Relaxed surfaces of CuFeO3 (R-3)

Miller indices refer to the conventional cell with roughly a = 5.1 Å, c = 13.7 Å. A slab's termination, or an adsorbate's site, needn't be the most stable one. Unless it was free, the lattice is the bulk crystal's, which may come from another functional.

A (0001) slab (6 Cu, 6 Fe and 18 O atoms, net moment 18 μB), relaxed in r2SCAN+U:
30
Lattice="4.9888 0 0 -2.4944 4.3205 0 0 0 27.3824" pbc="T T F"
Cu 0 0 7.813
O 1.808 0.035 8.063
O 4.055 1.548 8.063
O 1.62 2.737 8.063
Fe 0 2.88 8.951
Fe 2.494 1.44 9.288
O 0.786 1.562 10.289
O -1.535 2.859 10.289
O 0.749 4.22 10.289
Cu 0 0 11.243
Cu 0 2.88 11.625
O -0.752 1.318 12.559
O 1.729 3.01 12.559
O -0.977 4.313 12.559
Fe 2.494 1.44 13.368
Fe 0 0 14.014
O 3.246 0.122 14.823
O 0.977 1.448 14.823
O 3.26 2.75 14.823
Cu 0 2.88 15.757
Cu 2.494 1.44 16.14
O -0.749 1.54 17.094
O 1.535 2.902 17.094
O -0.786 4.199 17.094
Fe 0 0 18.095
Fe 0 2.88 18.431
O 0.686 1.405 19.32
O -1.62 3.023 19.32
O 0.934 4.212 19.32
Cu 2.494 1.44 19.569

A (01-12) slab (6 Cu, 6 Fe and 18 O atoms, net moment 18 μB), relaxed in r2SCAN+U:
30
Lattice="4.9888 0 0 0 5.3733 0 0 0 23.6681" pbc="T T F"
O 1.574 1.156 7.092
O 0.774 3.75 7.066
Cu 2.441 4.675 7.397
Fe 0.112 2.06 7.509
O 4.026 0.556 8.015
O 3.514 3.131 8.038
Cu 0.017 4.352 8.84
Fe 2.51 1.646 8.931
O 0.793 2.526 9.336
O 1.698 5.23 9.383
O 3.279 1.621 10.702
O 4.228 4.323 10.688
Cu 0.001 2.509 11.136
Fe 2.497 5.069 11.088
O 0.973 0.949 11.846
O 1.521 3.591 11.822
Cu 2.494 2.032 12.532
Fe 4.987 4.844 12.58
O 3.256 0.217 12.981
O 4.204 2.919 12.966
O 1.702 2.015 14.332
O 0.796 4.683 14.285
Fe 4.973 2.894 14.738
Cu 2.477 0.188 14.828
O 3.969 1.41 15.63
O 3.457 3.984 15.653
Fe 2.383 2.48 16.159
Cu 0.053 5.238 16.271
O 1.72 0.79 16.602
O 0.92 3.385 16.576

A (01-15) slab (10 Cu, 10 Fe and 30 O atoms, net moment 38 μB), relaxed in r2SCAN+U:
50
Lattice="4.9888 0 0 2.4944 8.5104 0 0 0 25.4063" pbc="T T F"
O 2.451 4.648 6.931
O 3.516 7.975 7.454
Fe 2.567 6.285 7.75
O 2.112 1.693 7.854
Cu 0.363 1.098 8
O 5.752 6.701 8.171
Cu 5.159 8.431 8.215
O 4.659 2.751 8.262
Fe 2.784 3.467 8.317
O 4.137 0.408 9.156
O 3.403 5.327 9.172
O 6.095 4.354 9.761
Cu 5.059 6.02 9.875
Fe 5.003 2.917 10.146
O 4.197 7.744 10.328
O 3.199 3.102 10.537
Cu 2.543 4.942 10.932
Fe 2.487 8.324 10.883
O 6.551 6.666 11.004
O 0.776 1.687 11.353
O 4.284 5.482 11.676
O 3.471 0.598 12.114
Fe 4.96 7.431 12.15
Cu 2.494 2.308 12.175
O 1.729 4.107 12.549
O 3.26 8.001 12.857
Cu 4.99 1.289 13.231
O 4.012 3 13.292
Fe 5.017 4.677 13.257
O 5.694 6.626 13.73
O 1.719 1.91 14.054
O 3.427 5.443 14.402
Fe 2.501 3.784 14.523
Cu 2.445 7.166 14.474
O 4.285 0.495 14.869
O 5.781 4.364 15.078
Fe 2.48 0.68 15.26
Cu 4.918 6.088 15.531
O 3.883 7.754 15.645
O 3.346 3.19 16.25
O 6.575 6.781 16.235
Fe 4.699 0.131 17.09
O 2.824 0.846 17.144
Cu 4.819 3.677 17.191
O 4.226 5.407 17.235
Cu 2.131 2.499 17.406
O 5.371 1.905 17.552
Fe 2.422 5.824 17.657
O 1.473 4.133 17.953
O 2.538 7.46 18.475

A (2-1-13) slab (10 Cu, 10 Fe and 30 O atoms, net moment 42 μB), relaxed in r2SCAN+U:
50
Lattice="5.3733 0 0 2.3159 8.3248 0 0 0 25.2449" pbc="T T F"
O 3.62 4.574 7.465
O 3.608 7.042 7.609
Cu 2.262 5.826 7.688
O 6.272 4.634 7.85
Fe 4.869 5.857 8.029
O 6.328 7.029 8.115
O 1.975 2.237 8.233
Fe 3.709 2.84 8.303
O 4.87 1.474 8.652
Cu 1.207 0.868 9.167
Cu 1.319 3.713 9.491
O 4.689 5.87 9.929
Fe 6.327 7.01 10.132
O 2.771 0.391 10.195
O 3.665 3.299 10.153
O 2.545 8.194 10.462
O 1.837 5.334 10.576
Fe 4.429 1.631 10.747
O 0.847 2.477 10.834
Cu 3.654 4.853 11.297
Cu 4.087 7.76 11.48
O 5.789 7.239 12.064
O 5.162 4.388 12.517
O 3.242 6.508 12.549
Fe 6.66 5.586 12.579
O 4.447 1.817 12.695
Fe 1.029 2.739 12.666
O 2.527 3.937 12.728
O 1.9 1.086 13.181
Cu 3.603 0.565 13.765
Cu 4.035 3.472 13.948
O 6.842 5.848 14.411
Fe 3.261 6.694 14.498
O 5.853 2.99 14.668
O 5.145 0.13 14.783
Fe 1.362 1.315 15.113
O 4.024 5.026 15.092
O 4.918 7.934 15.05
O 3 2.455 15.316
Cu 6.37 4.611 15.754
Cu 6.482 7.456 16.078
O 2.819 6.85 16.593
Fe 3.98 5.485 16.941
O 5.714 6.088 17.012
O 1.362 1.296 17.13
Fe 2.82 2.467 17.216
O 1.417 3.691 17.395
O 4.082 1.282 17.636
Cu 5.428 2.499 17.557
O 4.069 3.751 17.78
